Relaxed structures: R3m Ga3PO7(11-20) on Fm-3m NaF(100)

2 cells of Ga3PO7(11-20) on 6 of NaF(100), with [1-102] along [011]; the film is strained by +1.2% and −0.2% in the plane and −0.3% along its normal. The learned potential PET-MAD placed the film on the substrate, for up to three pairs of terminations. DFT then relaxed up to 6 Å on each side of the interface, with the rest of the substrate held and the rest of the film rigid, and the same atoms of each slab alone.

The interface (48 F, 30 Ga, 48 Na, 70 O and 10 P atoms), relaxed in r2SCAN+rVV10:
206
Lattice="-6.4288 0 0 -3.2144 -9.6432 0 0 0 50.4" pbc="T T F"
F -6.427 -6.431 6.715
F -3.212 -6.431 6.715
F -6.427 -3.216 6.715
F -3.212 -3.216 6.715
F -6.427 -0.002 6.715
F -3.212 -0.002 6.715
Na -8.035 -8.039 6.751
Na -4.821 -8.039 6.751
Na -8.035 -4.824 6.751
Na -4.821 -4.824 6.751
Na -4.821 -1.61 6.751
Na -1.607 -1.61 6.751
Na -9.637 -9.64 9.025
Na -6.423 -9.64 9.025
F -8.028 -8.032 9.031
F -4.814 -8.032 9.031
Na -6.423 -6.426 9.025
Na -3.209 -6.426 9.025
F -8.028 -4.818 9.031
F -4.814 -4.818 9.031
Na -6.423 -3.212 9.025
Na -3.209 -3.212 9.025
F -4.814 -1.603 9.031
F -1.6 -1.603 9.031
Na -8.036 -8.036 11.32
Na -4.822 -8.036 11.32
F -6.429 -6.429 11.32
F -3.214 -6.429 11.32
Na -4.822 -4.822 11.32
Na -1.607 -4.822 11.32
F -6.429 -3.214 11.32
F -3.214 -3.214 11.32
Na -4.822 -1.607 11.32
Na -1.607 -1.607 11.32
F -3.214 0 11.32
F 0 0 11.32
F -8.036 -8.036 13.592
F -4.822 -8.036 13.592
Na -6.429 -6.429 13.592
Na -3.214 -6.429 13.592
F -4.822 -4.822 13.592
F -1.607 -4.822 13.592
Na -6.429 -3.214 13.592
Na -3.214 -3.214 13.592
F -4.822 -1.607 13.592
F -1.607 -1.607 13.592
Na -3.214 0 13.592
Na 0 0 13.592
Na -8.036 -8.036 15.865
Na -4.822 -8.036 15.865
F -6.429 -6.429 15.865
F -3.214 -6.429 15.865
Na -4.822 -4.822 15.865
Na -1.607 -4.822 15.865
F -6.429 -3.214 15.865
F -3.214 -3.214 15.865
Na -4.822 -1.607 15.865
Na -1.607 -1.607 15.865
F -3.214 0 15.865
F 0 0 15.865
F -4.823 -4.828 18.131
F -1.621 -4.83 18.127
Na -6.434 -3.21 18.111
Na -3.219 -3.206 18.138
F -1.613 -1.584 18.133
Na -6.432 -9.636 18.187
Na -3.222 -9.632 18.186
F -8.042 -8.048 18.197
F -4.832 -8.031 18.182
Na -6.444 -6.43 18.17
Na -3.218 -6.435 18.17
F -4.824 -1.585 18.163
F -6.477 -3.208 20.31
Na -4.869 -4.78 20.394
Na -1.611 -4.811 20.379
F -3.16 -3.194 20.404
Na -1.568 -1.62 20.391
Na -8.052 -8.062 20.543
Na -4.858 -7.988 20.468
F -6.485 -6.414 20.494
F -3.227 -6.429 20.483
Na -4.862 -1.621 20.454
F -3.286 -9.632 20.587
F -3.144 -0.002 20.563
F -4.804 -4.808 22.508
Na -3.225 -3.212 22.629
F -4.615 -1.564 22.601
F -8.113 -8.019 22.746
Na -3.41 -6.53 22.847
Na -6.665 -6.061 22.93
Na -6.469 -9.59 22.975
Na -6.149 -0.19 23.174
F -5.252 -7.708 23.284
F -2.187 -4.936 23.436
F -1.201 -2.644 23.553
Na -5.495 -3.183 23.827
O -1.338 -0.188 24.683
O -6.397 -4.874 24.901
Ga -1.608 -3.925 24.927
Ga -4.941 -8.158 25.103
O -3.601 -2.866 25.069
O -3.358 -7.18 25.224
O -5.537 -1.4 25.72
P -4.168 -1.964 26.187
Ga -0.97 -1.099 26.24
O -6.256 -7.644 26.267
O -2.013 -5.348 26.327
O -1.365 -2.864 26.44
Ga -6.173 -5.749 26.453
O -3.227 -0.753 26.455
P -3.074 -6.443 26.557
O -4.358 -5.765 26.983
O -4.296 -2.712 27.514
O -4.395 -9.449 27.634
O -2.479 -7.363 27.61
Ga -6.285 -8.907 27.784
O -6.368 -4.746 27.992
Ga -1.582 -3.91 27.966
O -7.775 -9.58 28.741
Ga -3.046 -8.789 28.739
Ga -4.779 -4.039 28.726
O -2.975 -4.638 28.893
O -5.87 -7.468 29.019
O -0.981 -2.509 28.986
O -3.203 -7.722 30.27
P -6.067 -6.6 30.271
O -7.39 -5.863 30.271
Ga -2.834 -5.886 30.269
O -4.947 -5.478 30.268
O -4.811 -2.901 30.27
P -1.246 -1.779 30.271
Ga -4.441 -1.064 30.269
O -2.568 -1.042 30.271
O -6.554 -0.656 30.268
O -5.851 -7.411 31.53
O -1.03 -2.59 31.53
O -7.798 -9.559 31.768
Ga -3.114 -8.821 31.81
O -2.977 -4.737 31.768
Ga -4.721 -3.999 31.81
O -4.584 -9.558 32.705
Ga -6.329 -8.82 32.664
O -6.191 -4.737 32.705
Ga -1.507 -3.999 32.664
O -2.639 -7.418 32.949
O -4.246 -2.596 32.949
O -6.418 -7.722 34.204
P -2.853 -6.6 34.204
Ga -6.048 -5.886 34.203
O -4.175 -5.863 34.205
O -8.162 -5.478 34.202
O -1.596 -2.901 34.204
P -4.46 -1.779 34.204
Ga -1.227 -1.064 34.203
O -5.783 -1.042 34.205
O -3.34 -0.656 34.202
O -2.637 -7.411 35.464
O -4.244 -2.59 35.464
O -4.584 -9.559 35.701
Ga -6.329 -8.821 35.744
O -6.191 -4.737 35.701
Ga -1.507 -3.999 35.744
O -7.799 -9.558 36.639
Ga -3.114 -8.82 36.597
O -2.977 -4.737 36.639
Ga -4.721 -3.999 36.597
O -5.854 -7.418 36.883
O -1.032 -2.596 36.883
O -3.203 -7.722 38.138
P -6.067 -6.6 38.138
O -7.39 -5.863 38.139
Ga -2.834 -5.886 38.136
O -4.947 -5.478 38.136
O -4.811 -2.901 38.138
P -1.246 -1.779 38.138
Ga -4.441 -1.064 38.136
O -2.568 -1.042 38.139
O -6.554 -0.656 38.136
O -5.768 -7.451 39.346
O -0.947 -2.629 39.346
O -7.82 -9.507 39.595
O -2.998 -4.686 39.595
Ga -3.171 -8.83 39.703
Ga -4.778 -4.008 39.703
Ga -6.3 -8.832 40.445
Ga -1.478 -4.011 40.445
O -6.213 -4.838 40.684
O -1.391 -0.016 40.684
O -2.996 -7.484 40.964
O -4.604 -2.663 40.964
O -6.508 -7.591 41.849
O -1.687 -2.77 41.849
O -2.264 -5.472 42.077
O -3.871 -0.65 42.077
P -2.959 -6.861 42.36
Ga -6.067 -5.797 42.359
P -4.566 -2.04 42.36
Ga -1.246 -0.975 42.359
O -4.338 -6.447 42.914
O -5.945 -1.625 42.914
Ga -6.841 -8.785 43.203
Ga -2.02 -3.963 43.203
O -8.613 -7.759 43.37
O -3.792 -2.937 43.37
O -5.238 -9.575 43.677
O -6.845 -4.754 43.677

The strained slab of R3m Ga3PO7(11-20) alone (30 Ga, 70 O and 10 P atoms), relaxed in r2SCAN+rVV10:
110
Lattice="-6.4288 0 0 -3.2144 -9.6432 0 0 0 33.6" pbc="T T F"
O -6.695 -4.697 7.311
O -1.182 -0.262 7.305
Ga -1.795 -3.814 7.74
O -3.433 -2.87 7.662
Ga -4.859 -8.351 7.919
O -3.381 -7.224 7.854
O -5.441 -1.543 8.381
P -4.049 -1.975 8.808
O -6.222 -7.582 8.859
Ga -6.244 -5.628 8.851
Ga -0.76 -1.116 8.864
O -2.027 -5.352 8.957
P -3.161 -6.394 9.134
O -3.205 -0.703 9.06
O -1.335 -2.801 9.191
O -4.411 -5.563 9.354
O -4.092 -2.744 10.14
O -4.369 -9.42 10.214
O -2.671 -7.246 10.292
Ga -6.296 -8.889 10.395
O -6.358 -4.745 10.533
Ga -1.575 -3.927 10.661
Ga -4.787 -4.026 11.313
O -7.792 -9.556 11.355
Ga -3.062 -8.756 11.366
O -2.999 -4.672 11.509
O -5.872 -7.471 11.65
O -0.949 -2.53 11.647
O -3.209 -7.717 12.9
P -6.072 -6.595 12.9
O -7.395 -5.858 12.9
Ga -2.839 -5.88 12.898
O -4.952 -5.472 12.897
O -4.816 -2.895 12.9
P -1.251 -1.773 12.9
Ga -4.446 -1.059 12.898
O -2.574 -1.036 12.9
O -6.56 -0.651 12.897
O -5.857 -7.406 14.159
O -1.035 -2.584 14.159
O -7.804 -9.554 14.397
Ga -3.119 -8.815 14.439
O -2.982 -4.732 14.397
Ga -4.727 -3.994 14.439
O -4.59 -9.553 15.334
Ga -6.334 -8.815 15.293
O -6.197 -4.731 15.334
Ga -1.512 -3.993 15.293
O -2.644 -7.412 15.578
O -4.252 -2.591 15.578
O -6.423 -7.717 16.833
P -2.858 -6.595 16.834
Ga -6.054 -5.88 16.832
O -4.181 -5.858 16.834
O -8.167 -5.472 16.831
O -1.601 -2.895 16.833
P -4.465 -1.773 16.834
Ga -1.232 -1.059 16.832
O -5.788 -1.036 16.834
O -3.345 -0.651 16.831
O -2.642 -7.406 18.093
O -4.249 -2.584 18.093
O -4.589 -9.554 18.331
O -6.197 -4.732 18.331
Ga -6.334 -8.815 18.373
Ga -1.512 -3.994 18.373
Ga -3.119 -8.815 19.227
Ga -4.727 -3.993 19.227
O -7.804 -9.553 19.268
O -2.982 -4.731 19.268
O -5.859 -7.412 19.512
O -1.037 -2.591 19.512
O -3.209 -7.717 20.767
P -6.072 -6.595 20.767
O -7.395 -5.858 20.768
Ga -2.839 -5.88 20.766
O -4.952 -5.472 20.765
O -4.816 -2.895 20.767
P -1.251 -1.773 20.767
Ga -4.446 -1.059 20.766
O -2.574 -1.036 20.768
O -6.56 -0.651 20.765
O -5.773 -7.446 21.976
O -0.952 -2.624 21.976
O -7.825 -9.502 22.224
O -3.003 -4.68 22.224
Ga -3.176 -8.825 22.332
Ga -4.783 -4.003 22.332
Ga -6.305 -8.827 23.075
Ga -1.484 -4.005 23.075
O -6.218 -4.832 23.313
O -1.396 -0.011 23.313
O -3.002 -7.479 23.593
O -4.609 -2.657 23.593
O -6.514 -7.586 24.478
O -1.692 -2.764 24.478
O -2.269 -5.466 24.706
O -3.877 -0.645 24.706
P -2.964 -6.856 24.989
Ga -6.073 -5.791 24.988
P -4.571 -2.034 24.989
Ga -1.251 -0.97 24.988
O -4.343 -6.441 25.543
O -5.95 -1.62 25.543
Ga -6.847 -8.779 25.832
Ga -2.025 -3.958 25.832
O -8.619 -7.753 25.999
O -3.797 -2.932 25.999
O -5.243 -9.57 26.306
O -6.851 -4.748 26.306

The interface (48 F, 30 Ga, 48 Na, 70 O and 10 P atoms), relaxed in r2SCAN+rVV10:
206
Lattice="-6.4288 0 0 -3.2144 -9.6432 0 0 0 50.4" pbc="T T F"
Na -8.035 -8.039 6.632
Na -4.821 -8.039 6.632
F -6.427 -6.431 6.596
F -3.212 -6.431 6.596
Na -8.035 -4.824 6.632
Na -4.821 -4.824 6.632
F -6.427 -3.216 6.596
F -3.212 -3.216 6.596
Na -4.821 -1.61 6.632
Na -1.607 -1.61 6.632
F -6.427 -0.002 6.596
F -3.212 -0.002 6.596
Na -9.637 -9.64 8.906
Na -6.423 -9.64 8.906
F -8.028 -8.032 8.912
F -4.814 -8.032 8.912
Na -6.423 -6.426 8.906
Na -3.209 -6.426 8.906
F -8.028 -4.818 8.912
F -4.814 -4.818 8.912
Na -6.423 -3.212 8.906
Na -3.209 -3.212 8.906
F -4.814 -1.603 8.912
F -1.6 -1.603 8.912
Na -8.036 -8.036 11.2
Na -4.822 -8.036 11.2
F -6.429 -6.429 11.2
F -3.214 -6.429 11.2
Na -4.822 -4.822 11.2
Na -1.607 -4.822 11.2
F -6.429 -3.214 11.2
F -3.214 -3.214 11.2
Na -4.822 -1.607 11.2
Na -1.607 -1.607 11.2
F -3.214 0 11.2
F 0 0 11.2
F -8.036 -8.036 13.473
F -4.822 -8.036 13.473
Na -6.429 -6.429 13.473
Na -3.214 -6.429 13.473
F -4.822 -4.822 13.473
F -1.607 -4.822 13.473
Na -6.429 -3.214 13.473
Na -3.214 -3.214 13.473
F -4.822 -1.607 13.473
F -1.607 -1.607 13.473
Na -3.214 0 13.473
Na 0 0 13.473
Na -8.036 -8.036 15.746
Na -4.822 -8.036 15.746
F -6.429 -6.429 15.746
F -3.214 -6.429 15.746
Na -4.822 -4.822 15.746
Na -1.607 -4.822 15.746
F -6.429 -3.214 15.746
F -3.214 -3.214 15.746
Na -4.822 -1.607 15.746
Na -1.607 -1.607 15.746
F -3.214 0 15.746
F 0 0 15.746
Na -9.634 -9.626 18.022
F -4.825 -8.02 18.045
F -8.035 -4.834 18.033
F -4.811 -4.838 18.033
Na -6.417 -3.215 18.028
Na -3.214 -3.204 18.022
F -4.818 -1.601 18.018
F -1.6 -1.606 17.998
Na -6.43 -9.634 18.053
F -8.025 -8.014 18.063
Na -6.425 -6.433 18.064
Na -3.21 -6.444 18.059
F -3.219 -9.598 20.25
Na -1.561 -1.582 20.239
Na -4.817 -8.06 20.349
Na -4.783 -4.808 20.287
Na -1.615 -4.817 20.287
F -6.383 -3.265 20.306
F -3.218 -3.205 20.28
Na -4.84 -1.564 20.316
F -6.407 -9.614 20.354
Na -8.045 -8.066 20.425
F -6.385 -6.417 20.458
F -3.256 -6.44 20.46
F -1.653 -4.737 22.443
F -1.476 -1.55 22.37
F -4.795 -1.681 22.497
Na -6.479 -3.17 22.632
Na -3.019 -3.009 22.595
F -8.086 -8.143 22.693
Na -3.198 -0.138 22.744
Na -3.111 -6.475 22.838
Na -6.718 -6.341 22.795
F -5.16 -7.785 23.193
F -4.302 -4.617 23.249
Na -6.326 -0.221 23.21
O -6.358 -5.232 24.769
O -1.713 -0.301 24.771
Ga -4.848 -4.322 24.995
Ga -5.143 -8.225 25.058
O -3.521 -7.272 25.174
O -4.702 -2.545 25.167
O -6.352 -7.684 26.346
O -2.029 -5.659 26.399
O -2.019 -2.961 26.379
Ga -1.641 -1.213 26.385
P -3.292 -6.479 26.482
Ga -6.597 -5.863 26.472
O -4.42 -5.395 26.508
P -4.844 -1.71 26.49
O -6.166 -0.989 26.458
O -3.736 -0.644 26.487
O -3.3 -7.356 27.692
O -4.65 -2.61 27.695
O -4.925 -9.604 27.868
Ga -6.646 -8.895 27.899
O -6.594 -4.71 27.913
Ga -1.917 -3.916 27.899
Ga -3.504 -8.877 28.812
Ga -5.1 -4.03 28.814
O -8.157 -9.508 28.851
O -3.324 -4.713 28.861
O -6.236 -7.42 29.045
O -1.349 -2.591 29.078
O -3.567 -7.736 30.329
P -6.431 -6.614 30.329
O -7.754 -5.877 30.33
Ga -3.198 -5.899 30.328
O -5.311 -5.491 30.327
O -5.175 -2.914 30.329
P -1.61 -1.792 30.329
Ga -4.805 -1.078 30.328
O -2.932 -1.055 30.33
O -0.49 -0.67 30.327
O -6.215 -7.425 31.589
O -1.394 -2.603 31.589
O -8.162 -9.573 31.826
O -3.341 -4.751 31.826
Ga -3.478 -8.834 31.868
Ga -5.085 -4.013 31.868
Ga -6.693 -8.834 32.722
Ga -1.871 -4.012 32.722
O -4.948 -9.572 32.764
O -6.556 -4.75 32.764
O -3.003 -7.431 33.008
O -4.61 -2.61 33.008
O -6.782 -7.736 34.263
P -3.217 -6.614 34.263
Ga -6.412 -5.899 34.261
O -4.539 -5.877 34.263
O -2.097 -5.491 34.26
O -1.96 -2.914 34.263
P -4.824 -1.792 34.263
O -6.147 -1.055 34.263
Ga -1.591 -1.078 34.261
O -3.704 -0.67 34.26
O -3.001 -7.425 35.523
O -4.608 -2.603 35.523
O -4.948 -9.573 35.76
Ga -6.693 -8.834 35.802
O -6.555 -4.751 35.76
Ga -1.871 -4.013 35.802
O -8.163 -9.572 36.697
Ga -3.478 -8.834 36.656
O -3.341 -4.75 36.697
Ga -5.085 -4.012 36.656
O -6.218 -7.431 36.942
O -1.396 -2.61 36.942
O -3.567 -7.736 38.197
P -6.431 -6.614 38.197
O -7.754 -5.877 38.197
Ga -3.198 -5.899 38.195
O -5.311 -5.491 38.194
O -5.175 -2.914 38.197
P -1.61 -1.792 38.197
Ga -4.805 -1.078 38.195
O -2.932 -1.055 38.197
O -0.49 -0.67 38.194
O -6.182 -7.446 39.431
O -1.361 -2.624 39.431
O -8.176 -9.53 39.685
Ga -3.526 -8.875 39.715
O -3.355 -4.708 39.685
Ga -5.133 -4.053 39.715
Ga -6.661 -8.832 40.619
Ga -1.839 -4.01 40.619
O -6.542 -4.829 40.657
O -1.721 -0.008 40.657
O -3.459 -7.429 40.98
O -5.066 -2.607 40.98
O -2.076 -5.592 41.992
O -3.683 -0.77 41.992
O -6.737 -7.826 42.111
P -3.294 -6.468 42.122
Ga -6.663 -6.073 42.13
O -1.916 -3.004 42.111
P -4.901 -1.646 42.122
Ga -1.842 -1.251 42.13
O -4.472 -5.473 42.225
O -6.08 -0.651 42.225
Ga -3.642 -8.994 43.379
Ga -5.249 -4.172 43.379
O -3.204 -7.278 43.465
O -4.811 -2.457 43.465
O -6.521 -5.237 43.805
O -1.699 -0.416 43.805

The strained slab of R3m Ga3PO7(11-20) alone (30 Ga, 70 O and 10 P atoms), relaxed in r2SCAN+rVV10:
110
Lattice="-6.4288 0 0 -3.2144 -9.6432 0 0 0 32" pbc="T T F"
O -1.845 -0.464 6.496
O -5.511 -4.821 6.628
O -4.538 -2.272 6.751
O -3.41 -7.621 7.006
Ga -4.916 -8.579 7.354
Ga -4.078 -4.011 7.381
O -8.201 -5.808 7.551
Ga -6.344 -5.769 7.888
Ga -1.748 -1.506 7.933
O -6.317 -7.621 8.035
P -2.9 -6.669 8.093
O -2.283 -3.261 8.097
P -4.897 -1.693 8.114
O -6.302 -1.182 8.305
O -4.01 -5.669 8.485
O -3.79 -0.681 8.459
O -4.703 -2.937 9.072
O -4.846 -9.326 9.35
O -2.489 -7.46 9.354
Ga -6.739 -8.744 9.575
O -6.572 -4.816 9.567
Ga -1.825 -4.047 9.725
Ga -3.421 -8.803 10.443
Ga -5.109 -4.069 10.523
O -8.136 -9.534 10.609
O -3.288 -4.643 10.667
O -1.347 -2.551 10.72
O -6.172 -7.43 10.778
O -3.552 -7.735 12.023
P -6.415 -6.613 12.023
O -7.738 -5.876 12.024
Ga -3.182 -5.898 12.021
O -5.296 -5.49 12.021
O -5.159 -2.913 12.023
P -1.594 -1.791 12.023
Ga -4.79 -1.077 12.021
O -2.917 -1.054 12.024
O -0.474 -0.669 12.021
O -6.2 -7.424 13.283
O -1.378 -2.602 13.283
O -8.147 -9.572 13.52
O -3.325 -4.75 13.52
Ga -3.462 -8.833 13.562
Ga -5.07 -4.012 13.562
Ga -6.677 -8.833 14.416
Ga -1.855 -4.011 14.416
O -4.933 -9.571 14.458
O -6.54 -4.749 14.458
O -2.987 -7.431 14.702
O -4.595 -2.609 14.702
O -6.766 -7.735 15.957
P -3.201 -6.613 15.957
Ga -6.397 -5.898 15.955
O -4.524 -5.876 15.957
O -2.081 -5.49 15.954
O -1.945 -2.913 15.957
P -4.808 -1.791 15.957
O -6.131 -1.054 15.957
Ga -1.575 -1.077 15.955
O -3.688 -0.669 15.954
O -2.985 -7.424 17.216
O -4.593 -2.602 17.216
O -4.932 -9.572 17.454
Ga -6.677 -8.833 17.496
O -6.54 -4.75 17.454
Ga -1.855 -4.012 17.496
O -8.147 -9.571 18.391
Ga -3.462 -8.833 18.35
O -3.325 -4.749 18.391
Ga -5.07 -4.011 18.35
O -6.202 -7.431 18.636
O -1.38 -2.609 18.636
O -3.552 -7.735 19.891
P -6.415 -6.613 19.891
O -7.738 -5.876 19.891
Ga -3.182 -5.898 19.889
O -5.296 -5.49 19.888
O -5.159 -2.913 19.891
P -1.594 -1.791 19.891
Ga -4.79 -1.077 19.889
O -2.917 -1.054 19.891
O -0.474 -0.669 19.888
O -6.167 -7.445 21.125
O -1.345 -2.623 21.125
O -8.161 -9.529 21.379
Ga -3.51 -8.874 21.409
O -3.339 -4.707 21.379
Ga -5.117 -4.053 21.409
Ga -6.645 -8.831 22.313
Ga -1.824 -4.009 22.313
O -6.526 -4.828 22.351
O -1.705 -0.007 22.351
O -3.443 -7.428 22.674
O -5.051 -2.606 22.674
O -2.061 -5.591 23.686
O -3.668 -0.769 23.686
O -6.722 -7.825 23.805
P -3.278 -6.467 23.816
Ga -6.648 -6.072 23.824
O -1.9 -3.003 23.805
P -4.885 -1.645 23.816
Ga -1.826 -1.25 23.824
O -4.457 -5.472 23.919
O -6.064 -0.65 23.919
Ga -3.626 -8.993 25.073
Ga -5.233 -4.171 25.073
O -3.188 -7.277 25.159
O -4.796 -2.456 25.159
O -6.505 -5.236 25.499
O -1.683 -0.415 25.499
